Relaxed point defects in NaPd2Ag (I4/mmm)

Each is one defect in a periodic cell, named by the atoms that it adds and removes. Nearby atoms may have rearranged, and its site needn't be the most stable one. Unless it was free, the lattice is the bulk crystal's, which may come from another functional.

One Pd vacancy (Ag18Na18Pd35), relaxed in r2SCAN:
71
Lattice="6.0258 6.0258 8.1322 6.0258 -6.0258 8.1322 24.1031 0 16.2643" pbc="T T T"
Pd 4.013 -2.034 4.111
Pd 6.026 -0.06 4.136
Pd 4.062 2.009 4.098
Ag 8.033 -0.024 6.119
Na 6.026 2.009 6.153
Na 6.026 -2.153 6.309
Pd 8.19 -1.995 8.132
Pd 6.026 -0.016 8.132
Pd 10.087 0.037 8.132
Pd 8.062 2.009 8.132
Pd 6.026 4.033 8.132
Ag 8.154 -4.017 10.131
Ag 8.033 -0.024 10.146
Ag 8.033 4.041 10.146
Na 10.103 -1.977 10.185
Ag 12.052 0.044 10.204
Na 10.029 2.009 10.181
Pd 14.016 -4.017 12.23
Pd 10.039 0.025 12.243
Pd 14.064 0.025 12.243
Pd 14.064 3.992 12.243
Pd 12.052 -1.948 12.268
Pd 12.052 2.009 12.283
Na 16.054 -4.017 14.215
Ag 18.077 -2.052 14.193
Na 16.129 -0.032 14.211
Na 20.026 -0.032 14.211
Ag 18.077 2.009 14.19
Na 16.129 4.049 14.211
Ag 14.059 -1.985 14.251
Ag 14.18 2.009 14.265
Na 12.052 0.144 14.441
Pd 18.077 -4.017 16.264
Pd 16.113 -2.046 16.264
Pd 20.042 -2.046 16.264
Pd 14.216 -0.014 16.264
Pd 18.077 -0.041 16.264
Pd 21.939 -0.014 16.264
Pd 16.164 2.009 16.264
Pd 19.991 2.009 16.264
Pd 18.077 4.058 16.264
Na 24.103 0.144 18.088
Na 20.1 -4.017 18.313
Ag 18.077 -2.052 18.336
Ag 22.096 -1.985 18.278
Na 16.129 -0.032 18.317
Na 20.026 -0.032 18.317
Ag 18.077 2.009 18.339
Ag 21.975 2.009 18.263
Na 20.026 4.049 18.317
Pd 24.103 2.009 20.246
Pd 22.139 -4.017 20.298
Pd 24.103 -1.948 20.261
Pd 22.091 0.025 20.286
Pd 26.116 0.025 20.286
Pd 22.091 3.992 20.286
Na 26.052 -1.977 22.343
Ag 24.103 0.044 22.325
Na 26.126 2.009 22.347
Ag 28.001 -4.017 22.397
Ag 28.122 -0.024 22.383
Ag 28.122 4.041 22.383
Pd 27.965 -1.995 24.396
Pd 26.068 0.037 24.396
Pd 28.092 2.009 24.396
Na 30.129 -2.153 26.22
Ag 28.122 -0.024 26.41
Na 30.129 2.009 26.376
Pd 32.141 -2.034 28.418
Pd 30.129 -0.06 28.393
Pd 32.093 2.009 28.43
